Relaxed structures from a DFT study of Cl on S's site beside a vacancy of S in the same plane in free-standing monolayer 2H-WS2

They can include metastable forms and reference structures, such as a clean host or a free molecule. Learned potentials proposed many of the starting structures, and made any amorphous part.

A slab (ClS70W36, charge -2, net moment 1 μB), relaxed in r2SCAN+rVV10:
107
Lattice="19.0199 0 0 -9.5099 16.4717 0 0 0 19" pbc="T T F"
S -1.585 4.589 7.735
S 1.661 4.569 7.788
S 14.232 4.582 7.824
S -3.182 7.294 7.836
S 0.015 7.32 7.799
S -7.895 15.537 7.834
S 6.329 1.829 7.89
S 9.493 1.826 7.887
S 12.652 1.819 7.859
S 3.15 1.851 7.877
S 15.878 1.868 7.875
S 4.78 4.573 7.874
S 7.927 4.577 7.894
S 11.085 4.58 7.882
S 3.193 7.338 7.852
S 6.352 7.327 7.89
S 9.512 7.325 7.899
S 12.675 7.324 7.885
S -4.754 10.054 7.883
S -1.587 10.053 7.863
S 1.591 10.075 7.863
S 4.763 10.084 7.889
S 7.928 10.075 7.901
S 11.097 10.068 7.9
S -6.332 12.799 7.889
S -3.171 12.804 7.887
S -0.003 12.81 7.884
S 3.174 12.822 7.892
S 6.337 12.822 7.894
S 9.507 12.816 7.895
S -4.757 15.56 7.891
S -1.592 15.552 7.89
S 1.578 15.553 7.887
S 4.767 15.578 7.897
S 7.9 15.56 7.856
S -0.071 1.896 7.978
W 0.045 5.41 9.263
W 15.861 5.378 9.346
W 9.532 16.429 9.344
W 3.148 0.01 9.435
W 12.673 0.007 9.444
W 4.742 2.747 9.448
W 11.085 2.745 9.439
W 1.586 2.83 9.418
W 14.239 2.751 9.407
W 3.184 5.505 9.406
W 12.683 5.486 9.435
W -1.581 8.186 9.385
W 1.583 8.226 9.396
W 4.759 8.246 9.439
W 14.277 8.212 9.429
W -3.164 10.963 9.44
W -0.001 10.966 9.431
W 3.164 10.983 9.445
W -7.914 13.734 9.441
W -4.753 13.722 9.45
W -1.588 13.719 9.449
W 1.581 13.724 9.45
W 7.916 13.749 9.446
W 6.336 0 9.453
W 15.864 0.048 9.452
W 7.914 2.744 9.453
W 17.285 2.964 9.469
W 6.342 5.493 9.451
W 9.512 5.49 9.457
W 7.927 8.241 9.46
W 11.101 8.234 9.458
W -6.328 10.973 9.456
W 6.341 10.996 9.46
W 9.513 10.988 9.46
W 4.756 13.742 9.456
W -0.007 16.467 9.45
S -3.123 7.197 10.938
S -0.022 7.189 10.899
S 6.323 1.832 11.014
S 9.505 1.829 11.009
S 12.673 1.84 10.992
S 3.123 1.853 10.997
S 15.807 1.928 11.023
S 1.554 4.635 10.967
S 4.738 4.584 11.001
S 7.922 4.575 11.016
S 11.108 4.571 11.008
S 14.319 4.553 10.981
S 3.156 7.328 10.975
S 6.333 7.326 11.012
S 9.514 7.32 11.021
S 12.701 7.309 11.005
S -4.733 10.036 11.008
S -1.577 10.005 10.974
S 1.57 10.034 10.99
S 4.748 10.071 11.01
S 7.926 10.076 11.022
S 11.103 10.067 11.02
S -6.337 12.813 11.013
S -3.169 12.794 11.009
S -0.004 12.791 11.005
S 3.167 12.813 11.012
S 6.343 12.835 11.02
S 9.511 12.833 11.006
S -1.59 15.55 11.013
S -7.952 15.594 10.99
S -4.774 15.564 11.003
S 1.583 15.556 11.01
S 4.765 15.589 11.008
S 7.963 15.627 10.983
Cl -0.168 2.266 11.265

A slab (ClS70W36, charge -2, net moment 3 μB), relaxed in r2SCAN+rVV10:
107
Lattice="19.0199 0 0 -9.5099 16.4717 0 0 0 19" pbc="T T F"
S -1.591 4.551 7.722
S -0.011 1.831 7.812
S 6.33 1.834 7.848
S 9.502 1.833 7.843
S 12.677 1.833 7.819
S 3.134 1.862 7.85
S 15.881 1.855 7.796
S 1.607 4.557 7.787
S 4.757 4.572 7.841
S 11.093 4.578 7.837
S 14.252 4.582 7.778
S -3.178 7.323 7.77
S 0.004 7.319 7.766
S 3.173 7.321 7.824
S 6.341 7.316 7.848
S 12.677 7.32 7.832
S -4.754 10.06 7.828
S -1.586 10.071 7.812
S 1.586 10.068 7.822
S 4.754 10.066 7.84
S 7.924 10.06 7.845
S 11.097 10.06 7.841
S -6.33 12.798 7.829
S -3.17 12.816 7.831
S 0 12.818 7.832
S 3.17 12.815 7.836
S 6.334 12.804 7.83
S 9.511 12.8 7.828
S -7.894 15.527 7.773
S 7.908 15.536 7.777
S -4.757 15.566 7.836
S -1.588 15.562 7.842
S 1.583 15.56 7.836
S 4.762 15.567 7.825
S 7.923 4.575 7.853
S 9.509 7.317 7.85
W -1.555 2.811 9.344
W -3.138 5.469 9.29
W -0.024 5.451 9.278
W -1.588 8.209 9.341
W 9.526 16.432 9.274
W 3.145 0.005 9.381
W 6.334 0.003 9.405
W 9.51 0.002 9.402
W 12.687 0.007 9.387
W 15.875 0.025 9.366
W 4.744 2.75 9.408
W 7.919 2.743 9.411
W 11.1 2.745 9.394
W 1.508 2.78 9.389
W 14.28 2.771 9.353
W 3.161 5.494 9.381
W 6.333 5.488 9.412
W 9.515 5.487 9.411
W 12.698 5.487 9.383
W -4.738 8.22 9.377
W 1.569 8.224 9.367
W 4.748 8.235 9.398
W 7.924 8.233 9.411
W 11.101 8.232 9.404
W -6.332 10.974 9.398
W -3.166 10.977 9.384
W -0.002 10.978 9.382
W 3.163 10.981 9.396
W 6.338 10.984 9.402
W 9.512 10.978 9.4
W -7.917 13.725 9.378
W -4.756 13.728 9.394
W -1.586 13.727 9.397
W 1.585 13.73 9.397
W 4.759 13.736 9.392
W 7.921 13.731 9.376
S 3.111 1.846 10.941
S 12.709 1.845 10.935
S 15.886 1.906 10.906
S 1.514 4.622 10.929
S 14.354 4.582 10.916
S -3.122 7.241 10.908
S -0.045 7.234 10.892
S 3.144 7.321 10.944
S 12.705 7.311 10.95
S -1.583 10.03 10.925
S 1.568 10.046 10.945
S 9.51 12.824 10.943
S -7.96 15.586 10.924
S 4.782 15.585 10.941
S 7.959 15.604 10.91
S 6.327 1.828 10.972
S 9.517 1.831 10.964
S 4.729 4.579 10.966
S 7.924 4.574 10.973
S 11.121 4.572 10.96
S 6.33 7.322 10.969
S 9.517 7.319 10.97
S -4.737 10.045 10.95
S 4.747 10.068 10.96
S 7.925 10.071 10.966
S 11.102 10.065 10.963
S -6.341 12.814 10.954
S -3.171 12.805 10.954
S -0.001 12.803 10.954
S 3.172 12.816 10.956
S 6.345 12.827 10.955
S -4.778 15.565 10.951
S -1.587 15.555 10.963
S 1.596 15.562 10.957
Cl -0.118 2.193 11.278

A slab (ClS70W36, charge +1), relaxed in rev-vdW-DF2:
107
Lattice="19.0394 0 0 -9.5197 16.4886 0 0 0 19" pbc="T T F"
S -1.599 4.576 7.836
S 15.895 1.847 7.941
S 1.583 4.588 7.945
S 14.283 4.605 7.931
S -3.192 7.311 7.93
S 0.013 7.302 7.934
S -0.024 1.831 7.99
S 3.167 1.848 7.98
S 6.343 1.841 7.992
S 9.518 1.839 7.987
S 12.693 1.838 7.97
S 4.757 4.59 7.994
S 7.931 4.589 7.999
S 11.105 4.591 7.985
S 3.178 7.328 7.989
S 6.347 7.332 8.005
S 9.516 7.333 8.003
S 12.684 7.334 7.983
S -4.768 10.073 7.985
S -1.588 10.076 7.967
S 1.592 10.069 7.986
S 4.763 10.077 8.005
S 7.932 10.078 8.011
S 11.101 10.078 8.004
S -6.356 12.823 8.002
S -3.18 12.826 7.987
S 0.003 12.825 7.986
S 3.181 12.826 7.999
S 6.351 12.825 8.008
S 9.517 12.823 8.011
S -7.953 15.569 7.996
S -4.771 15.578 7.994
S -1.589 15.577 7.988
S 1.592 15.575 7.988
S 4.777 15.58 7.993
S 7.945 15.567 7.997
W 1.575 2.772 9.532
W 14.306 2.773 9.516
W -1.61 2.856 9.475
W -0.076 5.447 9.467
W -3.115 5.46 9.463
W 12.71 5.5 9.55
W -1.589 8.206 9.508
W 14.287 8.227 9.548
W 3.154 0.015 9.564
W 6.341 0.006 9.564
W 9.522 0.005 9.561
W 12.704 0.013 9.556
W 15.89 0.032 9.558
W 4.752 2.757 9.568
W 7.933 2.754 9.568
W 11.115 2.758 9.555
W 3.153 5.498 9.561
W 6.341 5.499 9.578
W 9.525 5.499 9.574
W 1.574 8.223 9.55
W 4.755 8.242 9.577
W 7.932 8.245 9.585
W 11.109 8.243 9.575
W -6.344 10.987 9.574
W -3.174 10.982 9.553
W -0.003 10.981 9.553
W 3.169 10.988 9.573
W 6.345 10.993 9.586
W 9.519 10.992 9.588
W -7.936 13.743 9.585
W -4.765 13.742 9.568
W -1.588 13.74 9.56
W 1.589 13.743 9.565
W 7.933 13.744 9.587
W 4.765 13.751 9.576
W 9.512 16.484 9.567
S 6.343 1.837 11.14
S 9.53 1.838 11.135
S 3.152 1.854 11.129
S 12.723 1.858 11.114
S 15.904 1.932 11.093
S 1.491 4.59 11.091
S 4.738 4.585 11.146
S 7.935 4.581 11.149
S 11.131 4.582 11.136
S 14.367 4.588 11.085
S -3.129 7.248 11.079
S -0.054 7.242 11.081
S 3.152 7.323 11.14
S 12.711 7.32 11.136
S -1.588 10.034 11.109
S -4.745 10.054 11.134
S 1.569 10.054 11.133
S -3.171 12.815 11.134
S -0.003 12.815 11.132
S 3.17 12.828 11.145
S -7.938 15.587 11.15
S -4.77 15.583 11.138
S -1.587 15.574 11.135
S 1.595 15.583 11.134
S 4.775 15.605 11.137
S 7.927 15.588 11.15
Cl -0.049 1.918 11.164
S 6.34 7.327 11.157
S 9.526 7.325 11.155
S 4.75 10.074 11.155
S 7.931 10.075 11.163
S 11.114 10.071 11.156
S -6.341 12.821 11.15
S 6.341 12.83 11.159
S 9.52 12.825 11.163

A slab (ClS70W36, net moment 1 μB), relaxed in rev-vdW-DF2:
107
Lattice="19.0394 0 0 -9.5197 16.4886 0 0 0 19" pbc="T T F"
S -1.587 4.575 7.832
S 15.875 1.837 7.935
S 1.623 4.586 7.907
S 14.279 4.598 7.937
S -3.185 7.297 7.943
S 0.014 7.331 7.908
S 3.165 1.846 7.974
S 6.343 1.837 7.989
S 9.511 1.835 7.986
S 12.676 1.829 7.964
S -0.039 1.855 8.004
S 4.771 4.588 7.982
S 7.937 4.588 7.998
S 11.107 4.59 7.987
S 3.189 7.337 7.971
S 6.356 7.335 8
S 9.523 7.334 8.006
S 12.691 7.331 7.992
S -4.765 10.068 7.993
S -1.592 10.074 7.968
S 1.593 10.081 7.975
S 4.768 10.085 7.999
S 7.939 10.082 8.013
S 11.106 10.078 8.012
S -6.357 12.825 8.011
S -3.184 12.824 7.993
S -0.003 12.826 7.986
S 3.179 12.829 7.996
S 6.353 12.831 8.01
S 9.519 12.828 8.019
S -7.959 15.578 8.002
S -4.776 15.577 7.999
S -1.596 15.574 7.99
S 1.583 15.572 7.986
S 4.771 15.579 7.994
S 7.942 15.576 8.003
W -0.016 5.458 9.414
W 1.58 2.805 9.508
W 14.284 2.756 9.515
W 17.351 2.863 9.488
W -3.114 5.412 9.476
W 3.165 5.502 9.538
W -1.582 8.203 9.505
W 1.58 8.231 9.529
W -0.003 10.982 9.549
W 3.15 0.018 9.567
W 6.338 0.006 9.566
W 9.516 0.002 9.561
W 12.694 0.009 9.555
W 15.878 0.032 9.561
W 19.026 0.008 9.567
W 4.753 2.757 9.559
W 7.929 2.752 9.567
W 11.106 2.752 9.554
W 6.346 5.5 9.571
W 9.527 5.497 9.575
W 12.711 5.493 9.555
W -4.746 8.221 9.553
W 4.761 8.247 9.566
W 7.937 8.246 9.584
W 11.114 8.241 9.581
W -6.34 10.986 9.582
W -3.172 10.98 9.559
W 3.169 10.991 9.567
W 6.348 10.998 9.584
W 9.523 10.995 9.592
W -4.765 13.743 9.575
W -1.592 13.738 9.563
W 1.584 13.741 9.564
W -7.937 13.751 9.591
W 4.762 13.751 9.576
W 7.932 13.75 9.59
S 6.337 1.839 11.139
S 9.522 1.835 11.135
S 12.706 1.848 11.115
S 3.138 1.869 11.117
S 15.867 1.925 11.118
S 1.504 4.609 11.084
S 4.739 4.588 11.134
S 7.934 4.58 11.146
S 11.129 4.577 11.137
S 14.36 4.564 11.098
S -3.118 7.224 11.078
S -0.035 7.229 11.057
S 3.154 7.326 11.12
S 6.34 7.329 11.15
S 12.718 7.314 11.141
S -4.739 10.049 11.141
S -1.583 10.027 11.107
S 1.571 10.05 11.124
S 4.75 10.075 11.147
S -3.171 12.814 11.139
S -0.005 12.812 11.132
S 3.167 12.827 11.143
S -4.774 15.587 11.141
S -1.591 15.573 11.137
S 1.588 15.579 11.133
S 4.766 15.602 11.137
Cl -0.085 1.937 11.168
S 9.527 7.324 11.156
S 7.932 10.077 11.162
S 11.116 10.071 11.161
S -6.342 12.824 11.157
S 6.339 12.833 11.159
S 9.519 12.831 11.167
S -7.944 15.599 11.154
S 7.924 15.598 11.151

A slab (ClS70W36, charge -1), relaxed in rev-vdW-DF2:
107
Lattice="19.0394 0 0 -9.5197 16.4886 0 0 0 19" pbc="T T F"
S -1.588 4.578 7.804
S 1.671 4.599 7.832
S 3.174 1.842 7.933
S 12.667 1.821 7.944
S 15.874 1.842 7.935
S 4.79 4.588 7.946
S 14.263 4.588 7.917
S -3.187 7.291 7.925
S 0.015 7.328 7.874
S 3.201 7.347 7.934
S -1.593 10.066 7.947
S 1.593 10.086 7.946
S 6.348 1.831 7.96
S 9.509 1.83 7.965
S -0.067 1.887 8.013
S 7.943 4.587 7.974
S 11.105 4.587 7.968
S 6.364 7.341 7.974
S 9.527 7.337 7.989
S 12.691 7.332 7.976
S -4.765 10.069 7.976
S 4.773 10.094 7.978
S 7.942 10.09 7.998
S 11.107 10.083 7.999
S -6.359 12.83 7.998
S -3.185 12.821 7.976
S -0.005 12.824 7.967
S 3.18 12.833 7.98
S 6.355 12.841 7.998
S 9.518 12.839 8.008
S -7.967 15.59 7.99
S -4.776 15.575 7.979
S -1.596 15.569 7.97
S 1.581 15.568 7.969
S 4.772 15.584 7.984
S 7.941 15.593 8.001
W 0.044 5.411 9.342
W 1.597 2.849 9.438
W 3.15 0.022 9.544
W 6.339 0.006 9.543
W 9.513 -0.001 9.542
W 12.686 0.006 9.541
W 7.928 2.749 9.543
W 11.1 2.748 9.535
W 14.263 2.746 9.502
W 4.758 2.755 9.522
W 17.297 2.908 9.511
W 15.905 5.38 9.454
W 3.182 5.506 9.493
W 6.352 5.502 9.543
W 12.705 5.49 9.536
W -4.745 8.22 9.533
W -1.581 8.191 9.478
W 1.584 8.23 9.488
W 4.766 8.251 9.538
W -3.17 10.977 9.541
W -0.002 10.977 9.526
W 3.167 10.991 9.545
W -1.592 13.735 9.545
W 1.581 13.738 9.546
W -0.014 0.025 9.56
W 15.872 0.039 9.558
W 9.528 5.496 9.554
W 7.939 8.25 9.564
W 11.115 8.243 9.564
W -6.338 10.989 9.567
W 6.349 11.004 9.567
W 9.524 11.001 9.578
W -4.763 13.744 9.558
W -7.937 13.761 9.579
W 4.759 13.754 9.563
W 7.931 13.76 9.58
S -0.02 7.186 10.998
S 6.331 1.841 11.113
S 9.515 1.833 11.114
S 12.689 1.843 11.101
S 3.123 1.889 11.072
S 15.837 1.931 11.13
S 1.53 4.607 11.061
S 4.742 4.587 11.097
S 7.932 4.58 11.121
S 11.124 4.574 11.119
S 14.346 4.553 11.089
S -3.117 7.206 11.05
S 3.156 7.324 11.082
S 6.34 7.329 11.124
S 9.527 7.324 11.136
S 12.72 7.314 11.121
S -4.735 10.047 11.124
S -1.578 10.013 11.082
S 1.569 10.039 11.097
S 4.749 10.075 11.124
S 7.932 10.08 11.144
S 11.118 10.074 11.145
S -6.34 12.828 11.141
S -3.17 12.81 11.122
S -0.007 12.804 11.112
S 3.163 12.822 11.125
S 6.338 12.837 11.145
S -7.942 15.611 11.14
S -4.774 15.593 11.119
S -1.594 15.571 11.117
S 1.581 15.574 11.117
S 4.758 15.602 11.127
S 7.925 15.608 11.143
Cl -0.119 1.937 11.196
S 9.52 12.838 11.153
